Relaxed structures: Fm-3m CdF2(111) on P63/mmc MoSe2(0001)

3 cells of CdF2(111) on 4 of MoSe2(0001), with [11-2] along [11-20]; the film is strained by +0.5% and +0.5% in the plane and −0.5% along its normal. The learned potential PET-MAD placed the film on the substrate, for up to three pairs of terminations. DFT then relaxed up to 6 Å on each side of the interface, with the rest of the substrate held and the rest of the film rigid, and the same atoms of each slab alone.

The interface (18 Cd, 36 F, 16 Mo and 32 Se atoms), relaxed in r2SCAN+rVV10:
102
Lattice="6.6199 0 0 -3.31 5.733 0 0 0 56" pbc="T T F"
Se 1.66 0.955 6.621
Se 4.97 0.955 6.621
Se 0.005 3.822 6.621
Se 3.315 3.822 6.621
Mo 0.003 1.91 8.276
Mo 3.313 1.91 8.276
Mo -1.652 4.777 8.276
Mo 1.658 4.777 8.276
Se 1.657 0.954 9.925
Se 4.967 0.954 9.925
Se 0.002 3.821 9.925
Se 3.312 3.821 9.925
Se 0 1.911 13.21
Se 3.31 1.911 13.21
Se -1.655 4.777 13.21
Se 1.655 4.777 13.21
Mo 1.655 0.956 14.869
Mo 4.965 0.956 14.869
Mo 0 3.822 14.869
Mo 3.31 3.822 14.869
Se 0 1.911 16.528
Se 3.31 1.911 16.528
Se -1.655 4.777 16.528
Se 1.655 4.777 16.528
Se 1.655 0.956 19.772
Se 4.965 0.956 19.772
Se 0 3.822 19.772
Se 3.31 3.822 19.772
Mo 0 1.911 21.432
Mo 3.31 1.911 21.432
Mo -1.655 4.777 21.432
Mo 1.655 4.777 21.432
Se 1.655 0.956 23.091
Se 4.965 0.956 23.091
Se 0 3.822 23.091
Se 3.31 3.822 23.091
Se 0.012 1.923 26.344
Se 3.323 1.909 26.345
Se -1.649 4.78 26.345
Se 1.671 4.782 26.348
Mo 1.663 0.958 28
Mo 4.982 0.959 28.003
Mo 0.011 3.837 28.003
Mo 3.32 3.819 28.005
Se 0.014 1.935 29.647
Se 3.324 1.898 29.653
Se -1.655 4.778 29.66
Se 1.676 4.782 29.666
F 3.143 3.018 32.441
F -0.169 4.91 32.408
F -0.168 1.052 32.461
Cd 2.041 1.079 33.182
Cd -1.272 2.997 33.181
Cd 2.032 4.902 33.161
F 4.235 1.089 33.936
F 0.927 2.99 33.931
F -2.356 4.9 33.956
F 2.037 1.089 35.492
F -1.27 2.986 35.493
F 2.033 4.903 35.477
Cd 4.244 1.08 36.247
Cd 0.934 2.994 36.247
Cd -2.378 4.904 36.249
F -0.171 1.078 37.015
F 3.14 2.996 37.014
F -0.169 4.904 37.013
F 4.242 1.081 38.553
F 0.932 2.992 38.553
F -2.377 4.903 38.553
Cd -0.171 1.081 39.324
Cd 3.139 2.992 39.324
Cd -0.171 4.904 39.324
F 2.035 1.081 40.093
F -1.275 2.992 40.093
F 2.035 4.903 40.093
F -0.171 1.081 41.645
F 3.139 2.992 41.645
F -0.171 4.903 41.645
Cd 2.035 1.081 42.414
Cd -1.275 2.992 42.414
Cd 2.035 4.904 42.414
F 4.242 1.081 43.184
F 0.932 2.992 43.184
F -2.378 4.903 43.184
F 2.035 1.081 44.72
F -1.274 2.992 44.72
F 2.035 4.903 44.72
Cd 4.243 1.081 45.494
Cd 0.933 2.992 45.494
Cd -2.377 4.903 45.494
F -0.17 1.081 46.248
F 3.14 2.992 46.248
F -0.17 4.903 46.248
F 4.244 1.083 47.791
F 0.934 2.994 47.791
F -2.376 4.905 47.791
Cd -0.169 1.083 48.577
Cd 3.141 2.994 48.577
Cd -0.169 4.905 48.577
F 2.036 1.083 49.346
F -1.274 2.994 49.346
F 2.036 4.905 49.346

The strained slab of Fm-3m CdF2(111) alone (18 Cd and 36 F atoms), relaxed in r2SCAN+rVV10:
54
Lattice="6.6199 0 0 -3.31 5.733 0 0 0 30.24" pbc="T T F"
F -0.169 1.082 6.658
F 3.141 2.993 6.658
F -0.169 4.904 6.658
Cd 2.038 1.082 7.426
Cd -1.273 2.993 7.425
Cd 2.038 4.904 7.426
F 4.244 1.083 8.188
F 0.933 2.993 8.188
F -2.376 4.903 8.188
F 2.037 1.082 9.737
F -1.273 2.992 9.735
F 2.037 4.904 9.736
Cd 4.244 1.082 10.499
Cd 0.933 2.993 10.499
Cd -2.377 4.903 10.499
F -0.169 1.082 11.263
F 3.14 2.992 11.263
F -0.171 4.904 11.263
F 4.243 1.082 12.804
F 0.933 2.993 12.804
F -2.377 4.904 12.804
Cd -0.171 1.082 13.574
Cd 3.139 2.993 13.574
Cd -0.171 4.904 13.574
F 2.036 1.081 14.343
F -1.274 2.992 14.343
F 2.036 4.903 14.343
F -0.171 1.082 15.895
F 3.139 2.993 15.895
F -0.171 4.904 15.895
Cd 2.036 1.082 16.665
Cd -1.274 2.993 16.665
Cd 2.036 4.904 16.665
F 4.242 1.081 17.434
F 0.932 2.992 17.434
F -2.378 4.903 17.434
F 2.036 1.081 18.971
F -1.274 2.992 18.971
F 2.036 4.903 18.971
Cd 4.243 1.082 19.745
Cd 0.933 2.993 19.745
Cd -2.377 4.904 19.745
F -0.17 1.082 20.499
F 3.14 2.993 20.499
F -0.17 4.904 20.499
F 4.244 1.084 22.042
F 0.934 2.995 22.042
F -2.376 4.906 22.042
Cd -0.169 1.083 22.828
Cd 3.141 2.994 22.828
Cd -0.169 4.905 22.828
F 2.036 1.084 23.596
F -1.274 2.995 23.596
F 2.036 4.906 23.596
